Relaxed crystal structures

CaAcAlHfO6 (Pc), relaxed in r2SCAN:
{"group": "Pn", "cell": {"a": 5.566, "b": 5.58, "c": 7.867, "beta": 90.18}, "sites": [["Ca", "2a", 0.994, 0.7819, 0.25], ["Ac", "2a", 0.0051, 0.7381, 0.7482], ["Al", "2a", 0.5026, 0.7494, -0.001], ["Hf", "2a", 0.0024, 0.2526, 0.9977], ["O", "2a", 0.0534, 0.2346, 0.2578], ["O", "2a", 0.9305, 0.2567, 0.7391], ["O", "2a", 0.7245, 0.0107, 0.027], ["O", "2a", 0.2936, 0.4787, 0.9623], ["O", "2a", 0.7733, 0.5398, 0.0352], ["O", "2a", 0.2438, 0.9733, 0.9702]]}

CaAcAlHfO6 (P21), relaxed in r2SCAN:
{"group": "P2_1", "cell": {"a": 5.569, "b": 5.572, "c": 7.895, "beta": 90.19}, "sites": [["Ca", "2a", 0.7434, 0.04, 0.0023], ["Ac", "2a", 0.7534, 0.9995, 0.4998], ["Al", "2a", 0.2471, 0.0126, 0.7583], ["Hf", "2a", 0.7505, 0.5131, 0.7658], ["O", "2a", 0.828, 0.4943, 0.0121], ["O", "2a", 0.6988, 0.5147, 0.4933], ["O", "2a", 0.4677, 0.2749, 0.7858], ["O", "2a", 0.0283, 0.7505, 0.7181], ["O", "2a", 0.5111, 0.7934, 0.7854], ["O", "2a", 0.9904, 0.2349, 0.7184]]}

CaAl2ThO6 (Pmn21), relaxed in PBE0:
{"group": "Pmn2_1", "cell": {"a": 7.468, "b": 5.302, "c": 5.276}, "sites": [["Ca", "2a", 0, 0.7794, 0.995], ["Th", "2a", 0, 0.2808, 0.5069], ["Al", "4b", 0.2491, 0.7529, 0.5003], ["O", "2a", 0, 0.239, 0.0679], ["O", "2a", 0, 0.7376, 0.4371], ["O", "4b", 0.2154, 0.0342, 0.7162], ["O", "4b", 0.2844, 0.4704, 0.279]]}

CaAl2ThO6 (Pmma), relaxed in r2SCAN:
{"group": "Pmma", "cell": {"a": 7.481, "b": 5.277, "c": 5.312}, "sites": [["Ca", "2e", 0.25, 0, 0.4898], ["Al", "2a", 0, 0, 0], ["Al", "2d", 0, 0.5, 0.5], ["Th", "2f", 0.25, 0.5, 0.0002], ["O", "2e", 0.25, 0, 0.9337], ["O", "2f", 0.25, 0.5, 0.5626], ["O", "8l", 0.034, 0.257, 0.2429]]}
